Relaxed structures from a DFT study of an adlayer of CH3 on Si-terminated CoSi2(111)

They can include metastable forms and reference structures, such as a clean host or a free molecule. Learned potentials proposed many of the starting structures, and made any amorphous part.

A slab (C10Co36H30Si72), relaxed in rev-vdW-DF2 with the first 54 atoms held:
148
Lattice="11.3475 0 0 -5.6737 9.8272 0 0 0 27.5" pbc="T T F"
Si 0 2.184 6
Si 3.783 2.184 6
Si 7.565 2.184 6
Si -1.891 5.46 6
Si 1.891 5.46 6
Si 5.674 5.46 6
Si -3.782 8.735 6
Si 0 8.735 6
Si 3.783 8.735 6
Co 1.891 1.092 6.772
Co 5.674 1.092 6.772
Co 9.456 1.092 6.772
Co 0 4.368 6.772
Co 3.783 4.368 6.772
Co 7.565 4.368 6.772
Co -1.891 7.643 6.772
Co 1.891 7.643 6.772
Co 5.674 7.643 6.772
Si 0 0 7.544
Si 3.783 0 7.544
Si 7.565 0 7.544
Si -1.891 3.276 7.544
Si 1.891 3.276 7.544
Si 5.674 3.276 7.544
Si -3.783 6.552 7.544
Si 0 6.552 7.544
Si 3.783 6.552 7.544
Si 1.891 1.092 9.088
Si 5.674 1.092 9.088
Si 9.456 1.092 9.088
Si 0 4.368 9.088
Si 3.783 4.368 9.088
Si 7.565 4.368 9.088
Si -1.891 7.643 9.088
Si 1.891 7.643 9.088
Si 5.674 7.643 9.088
Co 0 0 9.861
Co 3.783 0 9.861
Co 7.565 0 9.861
Co -1.891 3.276 9.861
Co 1.891 3.276 9.861
Co 5.674 3.276 9.861
Co -3.783 6.552 9.861
Co 0 6.552 9.861
Co 3.783 6.552 9.861
Si 0 2.184 10.633
Si 3.783 2.184 10.633
Si 7.565 2.184 10.633
Si -1.891 5.46 10.633
Si 1.891 5.46 10.633
Si 5.674 5.46 10.633
Si -3.782 8.735 10.633
Si 0 8.735 10.633
Si 3.783 8.735 10.633
Si 5.678 3.28 12.126
Si -3.742 6.527 12.134
Si -1.889 9.82 12.126
Si -1.833 3.233 12.165
Si 1.891 3.271 12.17
Si 0.072 6.522 12.164
Si 3.787 6.585 12.167
Si 1.965 9.792 12.185
Si 5.65 9.813 12.169
Co 7.593 2.182 12.875
Co 0.032 8.715 12.875
Co 3.812 2.158 13.003
Co -1.81 5.413 12.986
Co 5.722 5.449 12.995
Co -3.746 8.702 12.998
Co -0.018 2.121 13.138
Co 1.946 5.499 13.106
Co 3.772 8.747 13.208
Si 5.719 1.068 13.446
Si 1.912 1.069 13.534
Si 7.604 4.343 13.509
Si 3.817 4.354 13.52
Si -1.842 7.622 13.476
Si 5.694 7.632 13.531
Si 0.054 4.342 13.589
Si 9.345 1.146 13.81
Si 1.799 7.706 13.815
Si 7.102 2.459 15.177
Si -2.498 5.822 15.238
Si -0.461 8.95 15.205
Si 3.213 2.506 15.306
Si 5.112 5.77 15.293
Si -4.364 9.08 15.291
Si -0.616 2.533 15.449
Si 1.317 5.842 15.441
Co 5.102 1.382 15.542
Si 3.193 9.054 15.5
Co 1.288 1.45 15.641
Co 3.185 4.697 15.618
Co 6.98 4.67 15.633
Co -2.474 8.022 15.568
Co 5.086 7.976 15.635
Co -0.614 4.766 15.658
Co 8.896 1.415 16.137
Co 1.329 7.974 16.257
Si 3.221 0.337 16.585
Si 6.837 0.409 16.606
Si 5.113 3.546 16.586
Si 1.302 3.626 16.639
Si 6.98 6.902 16.607
Si 10.885 0.287 16.729
Si 8.867 3.753 16.7
Si 3.327 6.789 16.74
Si -0.739 6.899 16.721
H 8.746 1.335 17.973
C 7.631 1.162 18.147
C 1.419 8.095 18.305
H 7.198 2.132 18.39
C 3.347 0.4 18.484
C 5.091 3.403 18.497
C 1.256 3.667 18.538
C 6.953 6.994 18.513
C 11 0.225 18.631
C 9.054 3.808 18.614
H 4.673 5.823 18.558
C 3.748 6.401 18.551
C -1.145 6.824 18.573
H 2.364 8.53 18.643
H -2.113 6.34 18.687
H 1.344 7.099 18.749
H 0.608 8.699 18.733
H 4.38 0.191 18.803
H 5.232 2.36 18.802
H 5.996 7.411 18.835
H 3.074 1.398 18.85
H 0.4 3.091 18.912
H 4.126 3.741 18.894
H -1.484 4.493 18.866
H 1.15 4.703 18.892
H -3.601 7.649 18.883
H 7.644 0.522 19.037
H 9.31 2.832 19.042
H 2.168 3.244 18.979
H 5.878 4.015 18.962
H 2.964 5.792 19.019
H 7.073 6.008 18.983
H -1.213 7.829 19.007
H -2.989 9.496 18.966
H -5.055 9.65 18.959
H -0.448 1.235 19.055
H 8.136 4.157 19.11
H 4.528 9.422 19.053
H -0.405 6.254 19.151
H 3.895 7.298 19.168

A slab (C11Co36H33Si72), relaxed in rev-vdW-DF2 with the first 54 atoms held:
152
Lattice="11.3475 0 0 -5.6737 9.8272 0 0 0 27.5" pbc="T T F"
Si 0 2.184 6
Si 3.783 2.184 6
Si 7.565 2.184 6
Si -1.891 5.46 6
Si 1.891 5.46 6
Si 5.674 5.46 6
Si -3.782 8.735 6
Si 0 8.735 6
Si 3.783 8.735 6
Co 1.891 1.092 6.772
Co 5.674 1.092 6.772
Co 9.456 1.092 6.772
Co 0 4.368 6.772
Co 3.783 4.368 6.772
Co 7.565 4.368 6.772
Co -1.891 7.643 6.772
Co 1.891 7.643 6.772
Co 5.674 7.643 6.772
Si 0 0 7.544
Si 3.783 0 7.544
Si 7.565 0 7.544
Si -1.891 3.276 7.544
Si 1.891 3.276 7.544
Si 5.674 3.276 7.544
Si -3.783 6.552 7.544
Si 0 6.552 7.544
Si 3.783 6.552 7.544
Si 1.891 1.092 9.088
Si 5.674 1.092 9.088
Si 9.456 1.092 9.088
Si 0 4.368 9.088
Si 3.783 4.368 9.088
Si 7.565 4.368 9.088
Si -1.891 7.643 9.088
Si 1.891 7.643 9.088
Si 5.674 7.643 9.088
Co 0 0 9.861
Co 3.783 0 9.861
Co 7.565 0 9.861
Co -1.891 3.276 9.861
Co 1.891 3.276 9.861
Co 5.674 3.276 9.861
Co -3.783 6.552 9.861
Co 0 6.552 9.861
Co 3.783 6.552 9.861
Si 0 2.184 10.633
Si 3.783 2.184 10.633
Si 7.565 2.184 10.633
Si -1.891 5.46 10.633
Si 1.891 5.46 10.633
Si 5.674 5.46 10.633
Si -3.782 8.735 10.633
Si 0 8.735 10.633
Si 3.783 8.735 10.633
Si 1.915 3.262 12.137
Si 5.712 3.283 12.146
Si 7.537 6.568 12.138
Si -1.878 9.79 12.146
Si 1.905 9.819 12.129
Si -1.829 3.264 12.156
Si 0.041 6.503 12.156
Si 3.805 6.516 12.173
Si -5.632 9.825 12.173
Co -1.888 5.458 12.888
Co 3.809 8.72 12.906
Co 3.841 2.15 12.989
Co 7.628 2.157 12.987
Co 0.055 8.694 12.987
Co 0.06 2.234 13.096
Co 1.878 5.382 13.097
Co 5.705 5.491 13.095
Co -3.794 8.693 13.095
Si 1.93 1.076 13.531
Si 5.716 1.067 13.52
Si 9.505 1.062 13.513
Si 3.815 4.342 13.531
Si 7.605 4.359 13.487
Si -1.864 7.613 13.487
Si 1.942 7.616 13.513
Si -0.115 4.434 13.786
Si 5.591 7.691 13.768
Si 3.185 2.529 15.272
Si 6.962 2.525 15.254
Si -2.322 5.708 15.254
Si 3.306 9.01 15.295
Si -0.597 9.087 15.254
Si -0.605 2.586 15.395
Si 1.24 5.782 15.395
Si 5.093 5.831 15.413
Si -4.394 9.052 15.413
Co 1.261 1.445 15.601
Co 5.054 1.45 15.625
Co 8.842 1.419 15.587
Co 3.162 4.737 15.601
Co 6.997 4.734 15.571
Co -2.493 7.953 15.571
Co 1.3 8.011 15.587
Co 5.111 7.968 16.208
Co -0.567 4.695 16.278
Si 3.174 0.34 16.599
Si 6.966 0.346 16.594
Si 5.075 3.633 16.6
Si 10.717 0.449 16.687
Si 1.423 3.546 16.734
Si 8.72 3.566 16.703
Si 7.123 6.807 16.673
Si 3.079 6.873 16.687
Si -0.62 7.044 16.703
C -0.549 4.685 18.325
C 5.15 7.946 18.251
C 3.086 0.254 18.503
C 7.085 0.276 18.498
C 10.745 0.932 18.521
H -0.589 2.022 18.548
H 2.897 2.693 18.501
H 7.318 2.724 18.513
C 1.953 3.239 18.53
C 8.268 3.26 18.522
C 5.106 3.752 18.504
H -2.821 5.996 18.488
H 1.737 6.05 18.548
C -3.763 6.542 18.49
C 2.676 6.604 18.521
C -0.579 7.588 18.522
H -0.587 8.679 18.513
H 5.153 6.926 18.641
H 6.036 8.453 18.641
H -0.553 3.679 18.748
H -1.418 5.19 18.747
H 0.323 5.188 18.747
H 4.276 8.452 18.666
H 2.17 0.739 18.849
H 7.994 0.777 18.837
H 4.222 4.293 18.85
H 5.991 4.3 18.834
H -2.607 9.041 18.835
H 1.446 9.065 18.835
H 0.29 0.562 19.039
H 3.938 0.752 18.989
H 6.227 0.764 18.983
H 9.002 2.64 19.042
H 5.112 2.765 18.989
H 3.442 6.012 19.035
H 6.84 5.954 19.038
H 0.327 7.262 19.04
H -3.622 7.482 19.035
H 9.871 0.576 19.079
H 1.227 2.636 19.086
H 2.111 4.167 19.088
H 8.138 4.176 19.105
H -1.436 7.244 19.106
H 2.551 7.538 19.083

A slab (C11Co36H33Si72), relaxed in rev-vdW-DF2 with the first 54 atoms held:
152
Lattice="11.3475 0 0 -5.6737 9.8272 0 0 0 27.5" pbc="T T F"
Si 0 2.184 6
Si 3.783 2.184 6
Si 7.565 2.184 6
Si -1.891 5.46 6
Si 1.891 5.46 6
Si 5.674 5.46 6
Si -3.782 8.735 6
Si 0 8.735 6
Si 3.783 8.735 6
Co 1.891 1.092 6.772
Co 5.674 1.092 6.772
Co 9.456 1.092 6.772
Co 0 4.368 6.772
Co 3.783 4.368 6.772
Co 7.565 4.368 6.772
Co -1.891 7.643 6.772
Co 1.891 7.643 6.772
Co 5.674 7.643 6.772
Si 0 0 7.544
Si 3.783 0 7.544
Si 7.565 0 7.544
Si -1.891 3.276 7.544
Si 1.891 3.276 7.544
Si 5.674 3.276 7.544
Si -3.783 6.552 7.544
Si 0 6.552 7.544
Si 3.783 6.552 7.544
Si 1.891 1.092 9.088
Si 5.674 1.092 9.088
Si 9.456 1.092 9.088
Si 0 4.368 9.088
Si 3.783 4.368 9.088
Si 7.565 4.368 9.088
Si -1.891 7.643 9.088
Si 1.891 7.643 9.088
Si 5.674 7.643 9.088
Co 0 0 9.861
Co 3.783 0 9.861
Co 7.565 0 9.861
Co -1.891 3.276 9.861
Co 1.891 3.276 9.861
Co 5.674 3.276 9.861
Co -3.783 6.552 9.861
Co 0 6.552 9.861
Co 3.783 6.552 9.861
Si 0 2.184 10.633
Si 3.783 2.184 10.633
Si 7.565 2.184 10.633
Si -1.891 5.46 10.633
Si 1.891 5.46 10.633
Si 5.674 5.46 10.633
Si -3.782 8.735 10.633
Si 0 8.735 10.633
Si 3.783 8.735 10.633
Si 1.914 3.264 12.137
Si 5.711 3.284 12.146
Si 7.536 6.569 12.138
Si -1.88 9.792 12.146
Si 1.904 9.82 12.129
Si 0.041 0 12.173
Si -1.83 3.266 12.156
Si 0.04 6.505 12.156
Si 3.804 6.518 12.173
Co -1.89 5.46 12.889
Co 3.808 8.722 12.906
Co 3.839 2.152 12.99
Co 7.626 2.159 12.988
Co 0.053 8.696 12.988
Co 0.058 2.236 13.097
Co 1.877 5.385 13.096
Co 5.704 5.493 13.095
Co -3.795 8.694 13.096
Si 1.928 1.078 13.532
Si 5.715 1.069 13.52
Si 9.504 1.064 13.513
Si 3.814 4.344 13.531
Si 7.603 4.361 13.488
Si -1.865 7.615 13.487
Si 1.941 7.617 13.513
Si -0.116 4.437 13.785
Si 5.59 7.693 13.769
Si 3.182 2.532 15.273
Si 6.958 2.529 15.255
Si -2.325 5.712 15.254
Si 3.303 9.014 15.294
Si -0.6 9.091 15.254
Si -0.608 2.59 15.394
Si 1.238 5.786 15.394
Si 5.091 5.834 15.414
Si -4.398 9.056 15.413
Co 1.258 1.449 15.602
Co 8.838 1.424 15.586
Co 5.051 1.453 15.625
Co 3.159 4.74 15.601
Co 6.994 4.738 15.57
Co -2.496 7.957 15.57
Co 1.298 8.015 15.586
Co 5.108 7.972 16.207
Co -0.571 4.7 16.277
Si 3.17 0.344 16.601
Si 6.963 0.349 16.595
Si 5.072 3.636 16.602
Si 10.713 0.453 16.687
Si 1.42 3.551 16.734
Si 8.717 3.571 16.704
Si 7.12 6.811 16.674
Si 3.076 6.876 16.687
Si -0.623 7.048 16.703
C -0.552 4.691 18.324
C 5.144 7.951 18.251
C 3.081 0.26 18.505
C 7.082 0.282 18.499
C 10.737 0.937 18.522
H -0.598 2.027 18.548
H 2.893 2.7 18.502
H 7.314 2.73 18.511
C 1.948 3.242 18.531
C 8.262 3.269 18.522
C 5.103 3.758 18.506
H -2.822 6.007 18.491
H 1.733 6.051 18.544
C -3.766 6.551 18.491
C 2.671 6.606 18.52
C -0.58 7.595 18.52
H -0.59 8.686 18.509
H 5.146 6.93 18.642
H 6.03 8.457 18.641
H -0.552 3.684 18.746
H -1.425 5.191 18.746
H 0.316 5.198 18.747
H 4.27 8.456 18.666
H 2.163 0.744 18.849
H 7.99 0.786 18.836
H 5.986 4.308 18.834
H -2.611 9.048 18.837
H 1.445 9.073 18.84
H 4.218 4.298 18.851
H 0.279 0.567 19.044
H 3.93 0.763 18.991
H 6.221 0.768 18.984
H 8.995 2.649 19.045
H 5.113 2.772 18.994
H 3.436 6.012 19.035
H 6.838 5.963 19.042
H 0.327 7.272 19.039
H -3.626 7.494 19.032
H 9.859 0.582 19.076
H 1.223 2.636 19.083
H 2.101 4.169 19.092
H 8.131 4.185 19.104
H -1.436 7.251 19.107
H 2.545 7.538 19.083

A slab (C11Co36H33Si72), relaxed in rev-vdW-DF2 with the first 54 atoms held:
152
Lattice="11.3475 0 0 -5.6737 9.8272 0 0 0 27.5" pbc="T T F"
Si 0 2.184 6
Si 3.783 2.184 6
Si 7.565 2.184 6
Si -1.891 5.46 6
Si 1.891 5.46 6
Si 5.674 5.46 6
Si -3.782 8.735 6
Si 0 8.735 6
Si 3.783 8.735 6
Co 1.891 1.092 6.772
Co 5.674 1.092 6.772
Co 9.456 1.092 6.772
Co 0 4.368 6.772
Co 3.783 4.368 6.772
Co 7.565 4.368 6.772
Co -1.891 7.643 6.772
Co 1.891 7.643 6.772
Co 5.674 7.643 6.772
Si 0 0 7.544
Si 3.783 0 7.544
Si 7.565 0 7.544
Si -1.891 3.276 7.544
Si 1.891 3.276 7.544
Si 5.674 3.276 7.544
Si -3.783 6.552 7.544
Si 0 6.552 7.544
Si 3.783 6.552 7.544
Si 1.891 1.092 9.088
Si 5.674 1.092 9.088
Si 9.456 1.092 9.088
Si 0 4.368 9.088
Si 3.783 4.368 9.088
Si 7.565 4.368 9.088
Si -1.891 7.643 9.088
Si 1.891 7.643 9.088
Si 5.674 7.643 9.088
Co 0 0 9.861
Co 3.783 0 9.861
Co 7.565 0 9.861
Co -1.891 3.276 9.861
Co 1.891 3.276 9.861
Co 5.674 3.276 9.861
Co -3.783 6.552 9.861
Co 0 6.552 9.861
Co 3.783 6.552 9.861
Si 0 2.184 10.633
Si 3.783 2.184 10.633
Si 7.565 2.184 10.633
Si -1.891 5.46 10.633
Si 1.891 5.46 10.633
Si 5.674 5.46 10.633
Si -3.782 8.735 10.633
Si 0 8.735 10.633
Si 3.783 8.735 10.633
Si 3.778 0.005 12.146
Si 7.601 0.003 12.146
Si 5.69 3.285 12.124
Si 0.015 6.562 12.147
Si 5.688 9.766 12.142
Si -1.86 3.321 12.151
Si 1.896 3.32 12.15
Si -3.743 6.586 12.174
Si 3.777 6.586 12.174
Co 0.016 2.182 12.874
Co 5.688 5.501 12.899
Co 3.801 2.245 12.991
Co 7.576 2.244 12.988
Co 0.013 8.791 13.011
Co -1.82 5.479 13.092
Co 1.848 5.479 13.085
Co -3.801 8.738 13.109
Co 3.827 8.737 13.115
Si 1.894 1.131 13.476
Si 5.686 1.132 13.514
Si 9.478 1.132 13.475
Si 3.806 4.425 13.516
Si 7.565 4.425 13.516
Si -1.876 7.665 13.585
Si 1.896 7.664 13.584
Si 0.013 4.26 13.758
Si 5.686 7.553 13.805
Si 3.829 1.483 15.241
Si 7.551 1.484 15.239
Si 0.018 1.677 15.203
Si -1.916 4.711 15.344
Si 1.946 4.711 15.341
Si 5.689 5.012 15.297
Si 0.015 8.037 15.274
Si -3.755 8.039 15.425
Si 3.786 8.041 15.429
Co 1.892 0.427 15.56
Co 5.69 0.356 15.623
Co 9.487 0.429 15.56
Co 3.902 3.671 15.594
Co 7.476 3.671 15.593
Co -1.832 6.871 15.692
Co 1.863 6.872 15.691
Co 0.014 3.733 16.082
Co 5.69 7.073 16.247
Si 2.071 2.521 16.623
Si 5.687 2.535 16.646
Si 9.302 2.523 16.623
Si -1.877 9.141 16.604
Si 1.903 9.142 16.606
Si 3.729 5.793 16.735
Si 7.646 5.793 16.737
Si 5.686 9.384 16.666
Si 0.01 6.157 17.069
H 0.01 3.379 17.82
C 0.01 4.47 18.105
H 0.014 1.378 18.29
C 5.685 7.313 18.281
C 0.016 0.295 18.421
C 2.341 2.475 18.511
C 5.687 2.522 18.546
C 9.03 2.478 18.51
C -2.12 9.154 18.494
C 2.158 9.157 18.494
C 3.411 5.615 18.604
C 7.964 5.623 18.607
H 2.877 1.551 18.731
H 8.475 1.565 18.726
H -0.873 4.557 18.742
H 0.89 4.557 18.745
H 2.438 5.145 18.74
H -2.409 5.159 18.749
H 5.685 6.319 18.73
H 4.799 7.834 18.655
H 6.567 7.836 18.658
H 0.022 8.105 18.741
H -3.088 9.602 18.725
H 3.121 9.62 18.717
H 2.98 3.302 18.82
H 8.406 3.316 18.821
C 0.023 7.02 18.784
H 4.796 2.019 18.935
H 6.568 2.005 18.938
H 5.695 3.55 18.936
H -2.142 8.127 18.863
H 2.198 8.131 18.864
H 0.897 0.026 19.014
H 10.488 0.023 19.019
H -1.335 9.7 19.036
H 1.37 9.692 19.042
H -1.413 2.466 19.127
H 1.435 2.483 19.126
H 4.168 4.999 19.11
H 7.209 5.008 19.117
H -3.362 6.6 19.102
H 3.385 6.588 19.106
H 0.91 6.687 19.341
H -0.858 6.686 19.351

A slab (C13Co36H39Si72), relaxed in rev-vdW-DF2 with the first 54 atoms held:
160
Lattice="11.3475 0 0 -5.6737 9.8272 0 0 0 27.5" pbc="T T F"
Si 0 2.184 6
Si 3.783 2.184 6
Si 7.565 2.184 6
Si -1.891 5.46 6
Si 1.891 5.46 6
Si 5.674 5.46 6
Si -3.782 8.735 6
Si 0 8.735 6
Si 3.783 8.735 6
Co 1.891 1.092 6.772
Co 5.674 1.092 6.772
Co 9.456 1.092 6.772
Co 0 4.368 6.772
Co 3.783 4.368 6.772
Co 7.565 4.368 6.772
Co -1.891 7.643 6.772
Co 1.891 7.643 6.772
Co 5.674 7.643 6.772
Si 0 0 7.544
Si 3.783 0 7.544
Si 7.565 0 7.544
Si -1.891 3.276 7.544
Si 1.891 3.276 7.544
Si 5.674 3.276 7.544
Si -3.783 6.552 7.544
Si 0 6.552 7.544
Si 3.783 6.552 7.544
Si 1.891 1.092 9.088
Si 5.674 1.092 9.088
Si 9.456 1.092 9.088
Si 0 4.368 9.088
Si 3.783 4.368 9.088
Si 7.565 4.368 9.088
Si -1.891 7.643 9.088
Si 1.891 7.643 9.088
Si 5.674 7.643 9.088
Co 0 0 9.861
Co 3.783 0 9.861
Co 7.565 0 9.861
Co -1.891 3.276 9.861
Co 1.891 3.276 9.861
Co 5.674 3.276 9.861
Co -3.783 6.552 9.861
Co 0 6.552 9.861
Co 3.783 6.552 9.861
Si 0 2.184 10.633
Si 3.783 2.184 10.633
Si 7.565 2.184 10.633
Si -1.891 5.46 10.633
Si 1.891 5.46 10.633
Si 5.674 5.46 10.633
Si -3.782 8.735 10.633
Si 0 8.735 10.633
Si 3.783 8.735 10.633
Si -1.856 3.237 12.149
Si 7.556 6.552 12.136
Si 5.711 3.248 12.162
Si 1.886 3.316 12.156
Si 3.789 6.511 12.182
Si 0.067 6.551 12.176
Si -1.884 9.81 12.155
Si 1.877 9.803 12.154
Si 5.695 9.785 12.162
Co 3.808 2.189 12.913
Co -1.855 5.434 12.869
Co 3.767 8.685 12.916
Co 0.053 2.198 13.034
Co 0.01 8.771 12.978
Co 7.573 2.111 13.064
Co 1.897 5.452 13.111
Co 5.73 5.457 13.063
Co -3.795 8.669 13.101
Si 9.506 1.033 13.476
Si 1.952 1.079 13.466
Si 7.64 4.336 13.458
Si -1.839 7.59 13.483
Si 3.813 4.334 13.573
Si 1.856 7.678 13.741
Si 5.589 1.097 13.764
Si -0.062 4.42 13.785
Si 5.575 7.657 13.765
Si -2.158 5.614 15.212
Si 3.469 2.335 15.266
Si -0.419 2.479 15.331
Si 3.469 8.988 15.253
Si 7.048 2.373 15.352
Si 1.418 5.675 15.403
Si 5.256 5.711 15.356
Si -4.27 8.857 15.395
Si -0.16 8.892 15.36
Co 1.464 1.27 15.573
Co 8.997 1.385 15.57
Co 7.164 4.608 15.556
Co -2.237 7.879 15.606
Co 3.347 4.567 15.718
Co 1.767 7.811 16.094
Co 5.2 7.827 16.126
Co 5.25 1.235 16.207
Co -0.4 4.594 16.254
Si 10.879 0.355 16.599
Si 1.525 3.314 16.641
Si 8.92 3.494 16.632
Si 7.312 6.68 16.588
Si 3.256 0.146 16.662
Si 5.286 3.568 16.658
Si -0.426 6.874 16.747
Si 7.33 0.236 16.787
H 3.406 5.16 17.532
H 5.457 7.593 17.857
H 1.711 5.239 18.087
C 5.054 1.261 18.245
H 7.44 2.736 18.337
C -0.538 4.559 18.294
C 2.721 5.549 18.322
Si 2.787 7.393 18.317
H -3.981 9.16 18.342
C -0.457 0.86 18.435
H -0.307 1.94 18.417
C 1.916 2.849 18.444
C 8.401 3.236 18.428
C -2.955 9.526 18.436
C 5.298 4.095 18.494
H 5.184 5.179 18.485
C 7.545 6.485 18.465
H 1.713 1.795 18.578
H 4.145 1.754 18.578
H 2.981 3.011 18.595
H -2.766 6.182 18.623
C -0.448 7.366 18.575
C 4.639 7.673 18.636
H -0.272 8.442 18.615
H 5.051 0.269 18.699
C 7.62 0.254 18.662
H 5.885 1.804 18.691
H -0.597 3.546 18.691
H -1.411 5.09 18.674
H 0.319 5.019 18.785
H -2.341 8.702 18.799
H 2.916 9.621 18.844
H 9.945 0.68 18.943
H 6.907 5.699 18.862
H 0.345 0.422 19.038
H 9.081 2.59 18.989
H 6.223 3.846 19.013
H 8.264 4.162 18.988
H -3.984 7.393 19.044
H 4.483 3.677 19.087
H 0.36 6.869 19.11
H -1.37 7.139 19.119
H 2.754 0.487 19.193
H 7.629 1.215 19.171
H 1.379 3.407 19.215
H 4.853 8.598 19.171
H 1.195 9.468 19.158
H 3.021 5.111 19.282
H 4.909 6.85 19.318
C 2.336 7.656 20.206
H 1.305 7.904 20.479
H 2.979 8.438 20.638
H 2.589 6.709 20.712

A slab (C13Co36H39Si72), relaxed in rev-vdW-DF2 with the first 54 atoms held:
160
Lattice="11.3475 0 0 -5.6737 9.8272 0 0 0 27.5" pbc="T T F"
Si 0 2.184 6
Si 3.783 2.184 6
Si 7.565 2.184 6
Si -1.891 5.46 6
Si 1.891 5.46 6
Si 5.674 5.46 6
Si -3.782 8.735 6
Si 0 8.735 6
Si 3.783 8.735 6
Co 1.891 1.092 6.772
Co 5.674 1.092 6.772
Co 9.456 1.092 6.772
Co 0 4.368 6.772
Co 3.783 4.368 6.772
Co 7.565 4.368 6.772
Co -1.891 7.643 6.772
Co 1.891 7.643 6.772
Co 5.674 7.643 6.772
Si 0 0 7.544
Si 3.783 0 7.544
Si 7.565 0 7.544
Si -1.891 3.276 7.544
Si 1.891 3.276 7.544
Si 5.674 3.276 7.544
Si -3.783 6.552 7.544
Si 0 6.552 7.544
Si 3.783 6.552 7.544
Si 1.891 1.092 9.088
Si 5.674 1.092 9.088
Si 9.456 1.092 9.088
Si 0 4.368 9.088
Si 3.783 4.368 9.088
Si 7.565 4.368 9.088
Si -1.891 7.643 9.088
Si 1.891 7.643 9.088
Si 5.674 7.643 9.088
Co 0 0 9.861
Co 3.783 0 9.861
Co 7.565 0 9.861
Co -1.891 3.276 9.861
Co 1.891 3.276 9.861
Co 5.674 3.276 9.861
Co -3.783 6.552 9.861
Co 0 6.552 9.861
Co 3.783 6.552 9.861
Si 0 2.184 10.633
Si 3.783 2.184 10.633
Si 7.565 2.184 10.633
Si -1.891 5.46 10.633
Si 1.891 5.46 10.633
Si 5.674 5.46 10.633
Si -3.782 8.735 10.633
Si 0 8.735 10.633
Si 3.783 8.735 10.633
Si -1.874 3.301 12.137
Si 1.894 3.302 12.131
Si 5.696 3.338 12.124
Si -3.711 6.624 12.189
Si 0 6.593 12.198
Si 3.756 6.639 12.183
Si 5.697 9.728 12.191
Si -1.867 9.767 12.185
Si 1.89 9.763 12.188
Co 0.023 2.175 12.883
Co 7.549 2.244 12.938
Co -1.865 5.457 12.948
Co 1.866 5.474 12.942
Co 5.695 5.588 12.867
Co 3.819 2.257 12.959
Co 3.771 8.73 13.215
Co -3.73 8.703 13.25
Co 0.002 8.708 13.253
Si 1.907 1.13 13.457
Si 5.682 1.12 13.48
Si 9.464 1.154 13.453
Si 3.795 4.465 13.452
Si 7.56 4.437 13.565
Si -0.007 4.336 13.66
Si 1.903 7.518 13.908
Si 5.689 7.61 13.918
Si -1.853 7.486 13.954
Si 5.691 5.365 15.149
Si 3.799 1.639 15.212
Si 7.532 1.763 15.213
Si 0.027 1.929 15.219
Si -2.054 5.115 15.309
Si 2.005 5.096 15.268
Co 4.019 3.827 15.543
Si 3.797 8.282 15.528
Co 5.686 0.532 15.604
Co 1.876 0.575 15.565
Co 9.478 0.697 15.579
Si -3.724 8.133 15.597
Si 0.072 8.169 15.57
Co 7.283 3.932 15.776
Co 0.002 4.109 15.89
Co 1.98 7.179 16.303
Co -1.633 7.084 16.41
Co 5.634 7.235 16.429
Si 2.009 2.833 16.469
Si 9.36 2.885 16.486
Si 1.922 9.559 16.639
Si 5.645 2.583 16.741
Si -1.881 9.458 16.675
Si 5.678 9.595 16.681
Si 3.847 5.782 16.77
Si 6.958 5.484 17.514
H -2.361 7.361 17.835
H 2.577 7.409 17.979
H -0.011 4.224 18.12
H -0.118 1.627 18.257
C 2.064 2.546 18.34
C 9.114 3.113 18.34
C -2.99 6.501 18.259
C -0.147 0.549 18.411
Si -0.1 6.776 18.39
C 5.37 7.592 18.443
C 7.822 0.181 18.464
H 8.095 1.226 18.504
H 1.874 1.49 18.462
H -2.178 4.186 18.488
C 3.6 5.094 18.506
C -2.122 9.659 18.542
C 5.585 2.185 18.608
H 8.094 2.832 18.584
H 4.227 4.212 18.577
H 2.562 4.772 18.554
H 4.433 8.133 18.618
H 5.481 1.108 18.703
H 3.052 2.759 18.737
C 1.706 7.238 18.677
H -3.058 9.168 18.844
H 10.252 0.306 18.892
H 3.517 0.857 18.89
H 1.329 3.086 18.935
C -0.024 4.967 18.934
H -2.375 5.894 18.927
H -3.537 7.181 18.933
H 6.181 8.166 18.901
H 2.971 9.441 18.906
H 9.811 2.619 19.023
H 5.288 6.678 19.019
H 6.931 0.044 19.084
H 0.653 0.272 19.11
H 6.496 2.479 19.129
H -1.301 9.165 19.057
H 4.756 2.64 19.157
H 3.815 5.754 19.35
H 2.059 6.449 19.337
H 1.674 8.144 19.267
C 6.584 4.928 19.372
H 0.903 4.869 19.513
H 5.657 4.438 19.649
H -0.832 4.714 19.627
H 7.409 4.276 19.68
H 6.673 5.829 19.996
C -0.613 7.446 20.149
H -1.681 7.424 20.396
H -0.226 8.446 20.391
H -0.101 6.744 20.83
